Relaxed structures: Zr3Ba on amorphous Al2O3

The learned potential PET-MAD made the oxide and the electrode by melting and quenching. DFT then relaxed the atoms toward forces of 0.1 eV/Å.

A periodic stack of oxide and electrode (Al58Ba9O87Zr27), relaxed in r2SCAN:
181
Lattice="10.5 0 0 0 10.5 0 0 0 27.5736" pbc="T T T"
O 8.428 2.766 0.084
O 0.324 7.024 0.222
Al 1.119 3.312 0.375
O 8.42 8.689 0.408
Al 8.069 0.002 0.539
O 8.576 6.152 0.485
O 6.005 7.087 0.469
Al 4.21 1.59 0.554
O 2.876 2.765 0.554
O 0.597 1.641 1.095
O 10.156 4.197 1.115
Al 4.666 6.168 1.175
O 1.902 9.418 1.323
O 3.035 6.704 1.477
Al 7.123 8.05 1.455
Al 10.008 5.943 1.621
O 6.693 9.731 1.72
Al 8.845 2.794 1.848
O 8.759 0.966 1.874
O 5.138 1.505 2.055
O 7.343 3.623 2.464
O 5.36 5.321 2.511
Al 10.456 1.021 2.665
O 0.672 6.474 2.865
Al 5.931 0.117 2.966
Al 1.611 9.591 2.968
Al 5.937 2.734 3.097
Al 7.202 5.381 3.084
Al 2.36 6.749 3.091
O 6.978 7.302 3.08
O 8.95 5.674 3.174
O 10.329 9.806 3.326
O 1.758 0.805 3.45
O 9.927 2.589 3.366
O 6.639 1.372 4.029
O 2.902 5.369 4.029
O 2.319 8.304 3.953
O 4.654 3.345 4.138
Al 4.721 5.158 4.185
O 5.396 9.478 4.243
Al 10.143 6.282 4.341
Al 6.212 7.874 4.583
O 6.589 4.962 4.711
O 4.822 6.821 4.931
Al 10.106 3.144 5.031
Al 9.953 9.505 5.041
Al 1.871 0.999 5.184
O 0.321 4.837 5.207
O 10.435 7.777 5.275
Al 2.09 5.022 5.606
O 8.546 10.397 5.633
O 3.628 1.114 5.663
Al 7.336 1.352 5.665
O 8.464 2.862 5.726
Al 1.796 8.316 5.734
O 0.845 2.221 5.827
Al 4.361 2.766 5.785
O 1.075 9.986 5.817
Al 4.676 10.146 5.783
Al 7.186 4.075 6.12
O 6.976 7.956 6.215
O 2.334 6.667 6.333
O 3.566 8.896 6.347
O 6.027 2.729 6.43
O 3.293 4.014 6.386
Al 4.053 7.197 6.496
O 6.199 0.135 6.578
Al 7.647 9.504 7.054
O 7.522 5.188 7.356
Al 6.783 6.748 7.645
O 5.031 6.614 7.755
Ba 0.65 1.198 8.459
Ba 3.643 4.831 9.079
Ba 5.866 1.22 9.201
O 7.493 7.136 9.198
Ba 8.95 4.91 9.666
Zr 8.611 8.927 9.778
Zr 6.474 7.213 11.126
Zr 1.02 9.339 11.131
Zr 3.711 8.121 11.188
Zr 9.151 0.95 11.634
Zr 2.066 3 11.93
Zr 0.996 5.97 11.942
Zr 6.713 10.05 12.091
Zr 4.306 5.276 12.454
Zr 3.869 0.328 12.59
Zr 9.217 8.35 12.68
Zr 6.402 2.619 12.894
Zr 7.75 5.427 13.152
Zr 10.119 3.487 13.497
Zr 1.041 0.741 13.583
Zr 2.142 8.128 13.682
Zr 5.044 8.066 13.855
Zr 8.439 0.52 14.534
Zr 3.693 2.565 14.541
Zr 2.276 5.021 14.527
Zr 10.121 6.265 14.683
Zr 5.526 5.234 15.128
Zr 5.829 0.594 15.236
Zr 7.551 7.961 15.156
Zr 7.786 3.356 15.447
Zr 10.461 9.147 15.438
Zr 3.012 10.399 15.605
Ba 0.754 2.514 16.919
Ba 3.197 7.325 17.516
Ba 4.884 3.039 18.142
Ba 8.792 5.885 18.153
Ba 8.462 10.304 18.322
O 1.603 6.933 19.732
O 4.346 5.778 19.798
O 9.251 8.039 20.043
O 5.409 2.165 20.493
O 7.531 5.491 20.525
Al 5.877 6.009 20.618
Al 2.95 6.364 20.689
O 6.221 7.79 20.71
Al 0.246 7.389 20.756
O 7.481 10.132 21.005
Al 7.909 8.419 21.126
Al 6.307 0.868 21.36
O 10.21 5.757 21.518
O 3.545 7.784 21.673
Al 5.077 8.596 21.82
Al 5.385 3.226 21.914
Al 8.511 5.63 21.975
O 4.915 10.347 22.062
O 5.47 5.067 22.243
O 2.274 5.703 22.183
O 0.77 8.227 22.232
O 6.815 2.18 22.477
O 8.491 7.487 22.619
Al 0.732 5.291 22.916
Al 2.281 7.417 23.047
O 4.221 2.466 23.087
O 8.503 4.369 23.134
O 5.846 7.907 23.249
Al 3.872 0.511 23.332
Al 5.264 6.216 23.626
O 2.184 1.11 23.677
Al 2.494 2.911 23.681
Al 7.819 2.9 23.706
O 0.902 3.709 23.706
Al 9.975 7.928 23.712
O 0.75 6.678 24.079
O 2.841 9.132 24.069
O 3.656 6.675 24.219
O 10.258 9.725 24.228
O 9.136 1.917 24.453
Al 1.447 10.213 24.498
Al 6.987 8.12 24.697
O 4.762 0.73 24.846
O 7.314 9.925 24.826
Al 8.898 0.176 24.999
Al 4.895 2.501 24.969
O 6.627 2.851 25.017
Al 10.258 3.275 25.039
O 6.384 6.32 25.016
O 3.368 3.44 25.163
Al 3.818 8.085 25.224
O 8.793 7.727 25.288
O 5.406 8.614 25.747
O 9.52 4.62 25.767
Al 5.734 10.325 26.032
O 0.692 2.514 26.327
O 1.562 10.396 26.275
O 9.343 0.228 26.723
Al 6.092 5.89 26.661
O 2.809 7.936 26.658
Al 6.84 2.674 26.837
O 4.993 2.661 26.898
Al 3.455 3.947 26.869
Al 9.279 7.482 26.993
O 6.78 0.813 27.085
Al 0.375 0.948 27.081
O 6.93 4.477 27.064
O 1.916 4.848 27.238
O 4.443 5.394 27.155
Al 8.709 4.508 27.255
Al 2.675 9.566 27.412
O 4.17 10.493 27.368
Al 1.993 6.588 27.523

A periodic stack of oxide and electrode (Al58Ba9O87Zr27), relaxed in r2SCAN:
181
Lattice="10.5 0 0 0 10.5 0 0 0 26.1396" pbc="T T T"
O 9.776 1.208 0.026
O 7.206 3.05 0.27
O 2.406 2.422 0.445
O 2.212 10.405 0.431
O 6.771 8.039 0.518
Al 8.21 1.665 0.827
Al 0.326 10.384 0.792
Al 2.092 8.23 0.871
O 0.084 3.596 1.163
O 5.117 4.058 1.175
Al 6.866 4.762 1.186
O 3.945 8.324 1.169
Al 1.3 5.109 1.41
O 0.538 8.788 1.671
Al 2.355 1.309 1.774
O 2.024 6.76 1.889
O 10.263 5.771 2.156
O 0.758 0.94 2.31
O 6.376 6.138 2.332
Al 7.166 7.707 2.277
O 8.486 1.388 2.476
Al 9.557 4.177 2.452
Al 4.071 3.758 2.564
O 7.83 4.281 2.592
O 2.522 4.534 2.604
Al 0.015 7.425 2.732
O 3.645 1.992 2.854
Al 4.325 8.48 2.902
O 6.072 8.861 3.135
O 8.745 7.786 3.182
Al 9.932 1.446 3.43
Al 2.466 6.043 3.651
O 3.628 9.851 3.815
O 9.97 3.232 3.883
Al 6.721 5.054 3.879
O 3.968 7.062 3.943
O 4.98 4.327 4.008
Al 4.133 1.032 4.234
O 1.071 7.079 4.164
O 5.894 0.928 4.664
Al 6.352 9.685 4.712
O 10.037 0.433 4.778
O 6.767 6.649 4.861
Al 8.488 7.378 5.013
O 7.361 3.805 5.109
O 2.444 4.814 5.14
O 9.207 5.763 5.109
Al 9.157 4.049 5.269
Al 5.122 7.057 5.37
O 7.814 9.22 5.505
Al 6.53 2.34 5.678
Al 4.087 4.362 5.694
Al 3.385 9.593 5.731
O 3.272 0.887 5.77
O 5.087 8.832 5.758
Al 0.969 7.371 5.89
Al 9.465 9.923 5.99
O 9.898 8.167 6.053
O 4.93 2.899 6.318
O 2.309 8.411 6.286
O 4.671 5.817 6.495
O 10.203 3.463 6.584
Al 1.317 4.376 6.559
O 7.681 1.903 6.897
O 1.051 6.05 7.054
Al 3.571 1.81 7.4
O 2.567 3.435 7.39
O 9.687 0.221 7.551
Al 9.33 2.085 7.719
Ba 6.887 10.191 8.33
Ba 6.414 4.136 8.488
Ba 3.355 7.258 8.518
Ba 9.766 6.939 8.745
Zr 0.435 0.406 9.518
Zr 2.171 3.107 9.672
Zr 3.564 0.546 10.042
Zr 9.383 2.58 10.707
Zr 1.644 8.766 11.425
Zr 6.737 0.564 11.467
Zr 4.797 3.06 11.477
Zr 3.985 5.805 11.704
Zr 7.754 8.117 11.691
Zr 7.163 5.264 11.884
Ba 0.243 5.505 12.052
Zr 1.636 1.465 12.264
Zr 4.723 8.752 12.448
Zr 9.565 10.471 12.383
Zr 7.625 2.54 13.179
Zr 4.608 1.275 13.642
Zr 2.689 3.861 13.817
Zr 1.914 9.502 14.099
Zr 5.361 4.466 14.162
Zr 3.034 6.843 14.225
Zr 7.376 9.797 14.235
Zr 6.727 6.963 14.299
Zr 9.847 7.933 14.626
Zr 2.537 1.227 15.606
Zr 9.978 0.131 15.729
Zr 4.549 9.249 15.661
Ba 9.784 4.394 15.779
Ba 6.371 1.932 16.909
Zr 7.862 8.35 16.91
Zr 1.737 9.192 17.084
Ba 3.783 5.669 17.527
Al 4.061 10.41 18.393
Al 9.604 10.144 18.57
O 8.019 7.263 18.671
O 2.31 10.248 18.946
O 4.684 1.524 19.007
O 7.443 1.681 19.265
O 10.154 1.145 19.577
O 9.954 3.809 19.588
Ba 0.06 6.671 19.576
O 4.515 4.254 19.779
O 5.157 9.774 19.818
Al 1.369 0.824 19.926
O 2.203 2.381 19.89
Al 8.909 2.395 19.881
Al 6.147 0.795 20.119
O 5.323 7.056 20.134
Al 7.14 7.098 20.102
O 9.855 9.128 20.061
Al 4.025 2.622 20.305
Al 0.999 3.575 20.406
Al 5.372 5.368 20.727
O 7.136 5.367 20.709
Al 4.378 8.482 20.724
O 1.882 5.04 20.755
O 2.66 8.32 20.964
O 5.431 1.828 21.382
O 7.668 0.018 21.475
Al 8.969 9.211 21.542
O 8.272 2.814 21.585
O 7.672 7.941 21.57
O 1.245 0.374 21.697
Al 8.166 4.568 21.907
Al 1.522 9.122 22.017
O 0.598 3.04 22.099
O 3.536 3.13 22.09
Al 3.043 4.806 22.061
O 9.67 5.389 22.175
O 4.679 5.541 22.349
O 5.041 8.895 22.374
Al 7.783 1.4 22.559
O 10.39 8.599 22.631
Al 0.549 1.49 22.95
Al 4.817 2.235 23.031
Al 0.405 4.548 23.029
Al 6.667 8.443 22.961
O 9.341 0.965 23.408
O 1.986 5.362 23.386
O 7.381 4.758 23.495
O 2.283 9.076 23.585
Al 3.911 9.595 23.56
O 3.793 0.867 23.736
O 6.416 1.358 23.724
Al 5.619 5.413 23.926
O 6.419 7.087 24.096
O 7.838 9.138 24.138
O 5.06 3.665 24.345
Al 0.232 8.091 24.398
O 1.387 1.88 24.454
O 10.118 4.041 24.564
Al 8.723 5.144 24.669
O 9.378 6.876 24.693
Al 8.915 0.014 24.918
Al 2.551 5.999 24.966
O 5.007 9.332 24.957
O 4.302 6.354 25.143
Al 5.946 0.354 25.163
Al 7.774 7.505 25.25
Al 2.894 1.229 25.315
O 1.625 7.457 25.428
O 10.23 9.439 25.407
Al 0.841 3.135 25.754
Al 5.468 2.993 25.943
O 1.815 4.767 25.914
Al 5.069 7.83 25.948
O 7.468 0.35 26.006
O 4.758 1.389 26.004
O 7.64 5.653 25.991

A periodic stack of oxide and electrode (Al58Ba9O87Zr27), relaxed in r2SCAN:
181
Lattice="10.5 0 0 0 10.5 0 0 0 27.6926" pbc="T T T"
O 6.014 0.106 0.388
O 8.28 1.771 0.366
O 5.753 7.47 0.416
O 0.327 10.401 0.409
Al 6.68 8.94 0.611
Al 6.543 5.933 0.666
Al 9.477 7.279 0.737
Al 9.786 1.177 1.035
Al 3.54 6.192 1.338
Al 1.654 9.168 1.317
Al 2.337 1.695 1.494
O 5.097 5.143 1.487
O 8.098 6.434 1.6
Al 7.115 0.933 1.749
O 0.441 7.824 1.716
O 0.601 2.01 2.062
O 3.295 2.988 2.159
O 3.099 7.846 2.192
O 2.388 0.062 2.274
O 6.131 2.28 2.28
O 6.995 9.532 2.29
Al 5.001 3.553 2.435
O 2.331 5.384 2.445
O 8.855 0.854 2.549
Al 1.227 6.69 2.953
Al 8.406 6.061 3.247
O 10.185 5.892 3.411
Al 10.133 1.413 3.564
Al 2.639 3.897 3.584
O 8.137 4.456 3.934
Al 3.567 8.183 3.921
Al 6.924 8.975 3.943
Al 2.274 0.434 4.019
O 4.381 4.275 4.037
O 7.913 7.431 4.238
O 0.554 0.117 4.443
O 5.315 8.208 4.406
O 2.693 2.076 4.481
Al 10.071 4.506 4.542
O 1.962 7.388 4.455
O 9.997 2.69 4.733
O 1.388 4.469 4.789
O 3.262 9.737 4.789
O 7.352 10.278 4.995
Al 7.685 4.147 5.638
Al 4.647 4.853 5.699
O 5.389 1.875 5.945
Al 8.525 7.158 5.917
O 10.052 8.066 5.88
Al 3.685 2.089 5.996
O 9.057 5.381 6.014
Al 0.143 9.779 6.026
Al 6.872 0.982 6.138
O 4.236 6.472 6.116
Al 1.236 7.37 6.093
Al 5.37 7.786 6.196
O 6.229 4.646 6.343
O 8.031 2.53 6.385
Al 9.819 2.222 6.491
Al 1.716 4.356 6.549
O 3.422 3.8 6.567
Al 3.216 9.817 6.623
O 7.087 7.838 6.743
O 1.633 8.991 6.782
O 10.027 0.571 6.968
O 2.964 0.941 7.058
O 1.478 6.004 7.142
O 0.442 3.351 7.212
O 4.484 8.853 7.271
O 6.865 0.289 7.759
Al 7.43 9.15 8.121
Ba 5.952 2.997 8.517
Ba 3.334 7.027 9.021
Ba 10.128 4.949 9.142
Ba 0.121 0.266 9.641
Ba 5.519 10.364 10.569
Ba 7.9 7.255 10.892
Zr 7.657 3.404 11.821
Zr 4.884 4.916 11.87
Zr 10.276 2.94 12.335
Zr 1.626 5.562 12.478
Zr 2.664 2.571 12.731
Zr 8.437 0.275 13.033
Zr 0.73 8.77 13.06
Zr 3.774 7.402 13.174
Zr 5.506 2.405 13.314
Zr 9.379 5.752 13.568
Zr 3.765 10.249 13.665
Zr 6.841 8.227 14.006
Zr 3.636 4.724 14.631
Zr 6.372 5.364 14.593
Zr 0.627 0.969 14.656
Zr 8.444 2.838 14.71
Zr 0.675 3.864 15.302
Zr 1.403 6.697 15.324
Zr 6.409 0.243 15.381
Zr 9.478 8.925 15.489
Zr 3.592 1.876 15.652
Zr 4.629 7.838 15.949
Zr 1.928 9.465 15.883
Zr 8.729 5.579 16.338
Zr 6.283 3.045 16.549
Zr 8.884 0.982 17.205
Zr 7.324 8.394 17.201
Ba 4.436 10.249 18.533
Ba 4.822 5.465 18.766
Ba 0.474 7.13 19.009
O 8.861 1.182 19.312
Al 8.168 9.965 19.697
Al 7.899 2.134 20.46
O 2.078 9.343 20.541
O 9.73 9.282 20.636
O 6.621 3.386 20.76
O 6.462 6.016 20.771
O 2.913 6.411 20.833
O 7.124 0.556 20.983
O 4.492 1.177 21.069
O 1.083 1.573 21.093
O 9.273 6.24 21.144
O 4.867 8.724 21.129
O 9.041 3.306 21.231
Al 7.851 4.977 21.243
Al 0.679 10.208 21.173
O 3.399 3.489 21.319
Al 3.095 8.144 21.314
Al 2.82 1.748 21.507
Al 5.143 2.848 21.501
Al 6.161 7.503 21.595
Al 5.668 10.316 21.697
Al 9.147 7.964 21.752
Al 0.123 2.954 21.912
Al 2.6 5.035 21.923
O 7.521 8.491 21.978
O 0.846 4.618 22.151
O 0.525 10.037 22.905
Al 9.938 5.703 22.987
O 2.712 7.978 23.02
O 8.06 5.281 23.055
O 10.292 7.475 23.08
O 2.783 1.252 23.193
O 5.202 2.735 23.258
O 5.629 7.08 23.253
O 5.268 10.374 23.388
O 3.484 5.266 23.494
O 0.205 2.359 23.59
Al 3.929 6.996 23.877
Al 1.236 0.776 23.989
Al 1.02 8.484 24.028
Al 4.336 1.333 24.131
Al 6.871 6.079 24.156
Al 4.575 4.041 24.35
O 10.271 5.103 24.715
Al 5.401 9.453 24.942
O 1.871 9.831 24.929
O 5.762 5.069 24.979
O 3.612 2.796 25.143
Al 10.495 3.268 25.138
O 8.079 6.722 25.332
O 1.72 7.11 25.261
O 4.295 8.031 25.313
O 6.983 9.236 25.494
O 4.585 0.374 25.647
O 10.107 9.008 25.557
O 0.967 1.475 25.771
O 8.928 3.428 25.943
Al 8.453 8.448 25.851
Al 8.869 5.288 26.119
Al 2.367 2.509 26.306
O 1.353 3.955 26.27
Al 1.183 5.75 26.298
Al 2.93 7.798 26.403
Al 0.879 10.017 26.406
O 5.933 2.583 26.778
Al 7.548 3.05 27.041
Al 4.997 1.204 27.138
O 10.125 6.129 27.192
O 7.51 4.851 27.343
O 2.749 6.301 27.414
O 2.217 9.058 27.359
O 3.174 1.636 27.619
O 8.38 8.464 27.673

A periodic stack of oxide and electrode (Al58Ba9O87Zr27), relaxed in r2SCAN:
181
Lattice="10.5 0 0 0 10.5 0 0 0 26.472" pbc="T T T"
Al 2.233 4.2 0.006
O 8.16 0.491 0.096
Al 4.76 5.218 0.237
Al 7.524 7.164 0.328
O 5.204 3.466 0.555
O 5.828 6.58 0.559
O 3.143 5.382 0.939
O 3.693 8.565 0.922
O 4.47 0.854 1.142
Al 2.022 7.757 1.183
Al 6.801 3.228 1.343
O 0.553 6.544 1.257
Al 2.899 10.317 1.285
Al 0.615 2.237 1.395
O 1.294 3.838 1.524
O 7.111 8.502 1.492
Al 5.287 8.069 1.692
Al 8.398 0.741 1.793
O 2.061 1.347 1.971
O 1.503 9.327 2.036
O 6.873 1.593 2.166
O 9.639 1.936 2.322
Al 2.089 5.197 2.49
O 8.305 6.575 2.491
O 6.697 4.31 2.648
O 9.131 9.919 2.601
Al 10.078 6.414 2.741
Al 5.371 0.793 2.754
O 2.576 6.961 2.803
Al 8.333 8.397 2.932
O 5.154 9.507 2.854
O 5.308 6.887 3.211
Al 6.854 5.847 3.321
Al 2.63 2.402 3.353
O 3.222 4.128 3.437
O 10.033 7.924 3.628
Al 0.457 9.434 3.572
O 0.602 5.338 3.661
O 4.152 1.595 3.84
Al 10.107 1.779 4.032
Al 3.72 7.172 4.105
O 1.143 2.438 4.188
O 6.285 0.402 4.548
O 7.363 8.311 4.47
Al 5.842 9.193 4.451
O 10.189 0.179 4.803
O 8.809 2.438 5.046
O 7.6 5.666 4.952
O 1.737 9.147 4.989
Al 3.795 4.533 5.092
O 4.391 8.46 5.227
Al 1.036 5.596 5.349
O 2.829 6.032 5.257
Al 7.372 1.387 5.499
Al 4.53 1.801 5.608
O 5.255 5.127 5.781
O 6.154 2.62 5.89
O 3.307 3.068 5.909
Al 7.774 7.212 5.919
Al 6.819 4.362 5.96
Al 3.187 9.528 6.049
O 0.295 6.852 6.245
O 0.622 4.17 6.329
Al 9.616 3.243 6.486
Al 0.92 8.422 6.457
Al 9.765 0.324 6.572
O 4.014 0.454 6.573
O 8.012 0.444 6.795
O 8.183 4.066 7.083
Al 2.189 3.498 7.348
O 10.207 1.849 7.388
O 2.44 8.633 7.392
O 10.347 9.416 7.381
Ba 4.191 6.666 7.954
Ba 10.048 5.829 8.624
Ba 7.064 2.443 9.007
Ba 8.052 9.277 9.007
Zr 3.614 1.031 9.145
Zr 0.641 1.848 9.427
Zr 1.722 9.427 9.444
Zr 2.97 3.795 9.886
Ba 6.673 6.162 11.125
Zr 2.013 7.024 11.301
Zr 4.186 9.437 11.506
Zr 0.575 4.405 11.68
Zr 10.419 0.054 11.872
Zr 2.468 1.643 11.973
Zr 8.5 2.783 12.066
Zr 5.343 2.106 12.256
Zr 3.681 4.79 12.436
Zr 7.239 10.232 12.361
Zr 9.73 7.5 12.653
Zr 1.869 8.752 13.629
Zr 6.26 4.727 14.048
Zr 4.449 7.252 14.001
Zr 0.343 2.637 14.074
Zr 9.096 4.797 14.413
Zr 1.521 5.727 14.369
Zr 4.975 10.357 14.377
Zr 7.271 7.963 14.513
Zr 7.384 1.946 14.616
Zr 9.523 10.061 14.576
Zr 3.687 3.031 14.74
Zr 2.008 0.69 14.904
Zr 10.121 7.513 15.669
Ba 3.08 8.673 17.443
Ba 0.553 3.925 17.451
Ba 6.855 6.21 18.023
Ba 8.101 10.457 17.98
O 9.382 5.909 18.737
Al 9.991 7.687 18.735
O 10.443 0.778 19.345
O 2.844 0.502 19.49
O 8.58 8.347 19.683
O 1.095 8.471 19.747
O 7.92 1.945 19.811
Al 1.251 10.286 19.885
O 5.044 3.03 20.175
O 5.876 7.723 20.234
Al 3.617 1.848 20.294
Al 9.578 1.905 20.313
O 10.304 3.549 20.319
Al 9.34 5.118 20.271
Al 6.775 2.962 20.614
O 2.661 3.347 20.634
O 7.595 4.535 20.567
O 0.779 5.939 20.629
Al 7.333 8.482 20.922
O 3.315 5.992 20.982
Al 1.924 7.33 20.983
Al 1.279 4.299 21.059
Al 4.165 4.381 21.156
O 3.397 8.446 21.207
Al 4.703 7.142 21.444
O 7.194 10.044 21.641
O 5.579 5.447 21.717
O 1.464 10.491 21.672
O 9.102 5.859 21.84
O 4.059 1.028 21.886
O 9.505 1.294 21.999
Al 3.16 9.984 21.985
Al 7.357 5.687 22.12
O 6.615 2.222 22.297
Al 7.805 0.884 22.477
O 7.313 7.506 22.453
O 0.956 4.603 22.746
O 1.165 7.585 22.734
O 4.32 3.716 22.846
Al 0.042 6.19 22.754
Al 0.419 0.712 22.875
Al 4.958 2.102 23.03
O 4.91 7.108 23.364
Al 5.095 5.243 23.628
O 3.104 9.451 23.681
O 1.164 2.068 23.772
O 6.982 5.145 23.882
Al 6.378 7.955 23.896
Al 0.483 3.685 24.13
O 8.089 0.741 24.22
Al 1.527 8.628 24.204
O 9.757 6.071 24.31
O 0.595 10.175 24.295
O 9.279 3.343 24.384
O 5.772 9.542 24.638
O 4.708 1.42 24.686
Al 4.144 10.175 24.896
Al 8.382 4.8 25.013
O 4.242 5.027 25.104
Al 1.448 1.136 25.3
O 7.622 8.165 25.269
Al 7.434 9.972 25.327
Al 8.771 1.955 25.519
O 0.956 4.74 25.486
O 1.326 7.701 25.72
Al 0.061 6.316 25.919
O 2.689 0.016 25.955
O 2.64 2.579 25.979
O 0.046 1.739 26.249
Al 4.306 2.109 26.33
O 7.851 3.27 26.373
O 8.717 5.914 26.43

A periodic stack of oxide and electrode (Al58Ba9O87Zr27), relaxed in r2SCAN:
181
Lattice="10.5 0 0 0 10.5 0 0 0 25.6186" pbc="T T T"
O 7.371 8.324 0.094
Al 9.83 3.159 0.39
O 6.802 5.772 0.653
O 1.712 5.886 0.652
Al 0.054 6.183 0.763
O 8.929 1.72 1.086
O 1.133 3.043 1.08
O 6.362 3.22 1.234
O 3.867 4.366 1.248
O 4.279 1.481 1.273
Al 7.141 1.604 1.361
O 9.71 4.723 1.371
O 2.212 9.377 1.441
Al 9.742 0.197 1.603
Al 4.75 10.164 1.596
O 6.507 10.476 1.58
Al 7.099 8.817 1.813
Al 4.751 3.017 1.973
Al 2.629 5.39 2.008
O 0.024 7.506 2.007
O 5.302 8.403 2.002
O 0.653 0.883 2.334
Al 6.758 5.807 2.432
Al 1.591 8.135 2.502
O 8.779 9.462 2.486
Al 1.186 2.721 2.822
O 2.885 7.004 2.805
O 7.59 7.327 2.758
Al 2.172 0.161 2.948
Al 9.353 4.546 3.081
O 7.313 1.754 3.214
O 7.63 4.483 3.217
O 3.933 10.295 3.204
Al 4.529 7.484 3.289
Al 9.229 7.741 3.276
O 1.929 4.494 3.397
O 5.254 5.869 3.357
O 10.15 3.106 3.682
O 5.095 3.224 3.673
O 2.343 1.784 3.77
O 9.659 6.008 3.894
O 1.368 9.287 3.862
Al 6.884 3.231 4.24
Al 7.744 0.748 4.599
Al 4.663 4.615 4.763
O 4.711 8.375 4.818
Al 4.662 10.165 4.812
O 9.507 0.385 4.917
O 9.656 8.139 5.008
Al 9.863 2.156 5.158
Al 2.116 5.04 5.186
Al 0.196 9.54 5.203
O 6.259 0.185 5.266
O 3.617 6.02 5.36
Al 2.503 2.031 5.525
O 8.1 2.395 5.459
O 3.214 3.649 5.635
O 6.203 4.328 5.583
Al 9.77 6.396 5.604
O 3.476 0.524 5.878
O 0.822 2.186 6.078
O 0.876 5.868 6.053
Al 4.378 7.378 6.257
O 8.548 5.889 6.685
O 1.035 9.667 6.714
Al 6.901 5.308 6.997
O 5.687 6.667 7.148
O 3.482 8.454 7.308
Al 2.725 10.122 7.364
Ba 5.982 1.957 7.568
Ba 10.136 0.854 8.332
Ba 1.18 7.489 8.45
Ba 4.512 5.163 9.204
Ba 5.667 8.812 9.275
Ba 9.07 4.665 9.485
Ba 2.447 2.159 10.338
Zr 8.223 0.109 11.425
Zr 6.446 2.695 11.762
Zr 0.878 9.963 11.837
Zr 1.626 5.988 11.906
Zr 9.514 7.872 11.871
Zr 7.148 6.083 12.12
Zr 3.514 7.921 12.435
Zr 4.322 0.497 12.546
Zr 4.536 4.979 12.458
Zr 9.488 2.269 12.583
Zr 6.284 8.758 12.962
Zr 9.8 5.284 13.377
Zr 1.658 3.372 13.587
Zr 0.972 8.103 14.23
Zr 6.891 0.969 14.259
Zr 9.611 10.304 14.288
Zr 7.263 4.006 14.361
Zr 1.932 0.723 14.5
Zr 4.44 2.883 14.538
Zr 2.917 5.857 14.939
Zr 5.648 6.404 14.908
Zr 8.339 7.571 14.945
Zr 4.183 9.286 15.005
Zr 9.628 2.659 15.657
Zr 0.265 5.49 16.157
Zr 2.127 3.22 16.681
Zr 7.722 5.202 17.027
Ba 1.118 9.44 17.868
Ba 5.484 2.372 17.954
Al 2.467 6.016 18.122
Al 10.198 4.518 18.483
O 6.438 4.666 18.549
O 2.843 2.715 18.581
O 3.683 8.824 19.067
O 8.109 1.946 19.244
O 6.362 7.358 19.176
O 6.832 9.778 19.171
O 9.572 8.248 19.346
O 3.868 6.064 19.412
Al 5.34 8.846 19.438
O 0.109 3.13 19.52
Al 5.607 5.794 19.537
O 1.605 7.098 19.457
Al 7.865 8.299 19.498
O 0.667 0.808 19.949
Al 1.781 2.558 19.938
Al 7.182 0.763 20.079
O 9.852 5.431 20.088
Al 9.586 1.701 20.203
Al 0.004 7.045 20.184
Al 3.08 7.664 20.342
O 5.584 1.25 20.602
O 8.631 0.243 21.001
O 2.687 1.522 21.192
O 1.74 4.085 21.177
O 5.188 8.641 21.229
Al 1.573 0.171 21.285
Al 10.436 4.236 21.261
O 7.761 8.076 21.31
O 2.163 9.009 21.304
O 6.025 5.633 21.378
Al 4.335 1.805 21.666
O 9.84 2.625 21.741
O 4.422 3.59 21.889
O 3.274 6.681 21.908
Al 3.061 4.863 22.002
O 0.145 7.203 22.014
Al 6.361 7.258 22.101
Al 8.345 9.526 22.192
Al 6.016 4.177 22.485
O 7.217 2.876 22.648
Al 1.123 8.525 22.685
Al 5.206 9.618 22.732
O 9.6 4.86 22.784
O 0.616 10.279 22.756
O 6.857 10.182 22.911
O 4.486 0.729 23.119
Al 9.25 6.584 23.219
Al 9.078 3.108 23.274
O 9.184 8.611 23.403
O 7.369 6.571 23.521
O 5.259 7.982 23.523
Al 7.159 1.305 23.569
O 8.869 1.18 23.722
O 2.93 5.184 23.742
Al 3.532 6.971 23.744
O 2.263 8.302 24.094
Al 10.477 0.64 24.218
O 5.662 4.334 24.243
O 0.227 2.575 24.454
O 3.476 2.776 24.758
O 8.471 3.67 24.926
O 1.712 0.624 24.96
Al 4.543 1.286 24.99
Al 4.011 4.627 25.031
O 9.757 6.869 24.996
Al 6.247 7.026 24.98
O 6.316 1.498 25.061
Al 9.016 8.509 25.12
Al 1.845 2.375 25.227
O 4.5 6.448 25.182
Al 2.519 9.598 25.344
O 4.224 10.017 25.44
Al 6.913 4.192 25.487
O 9.945 9.939 25.598
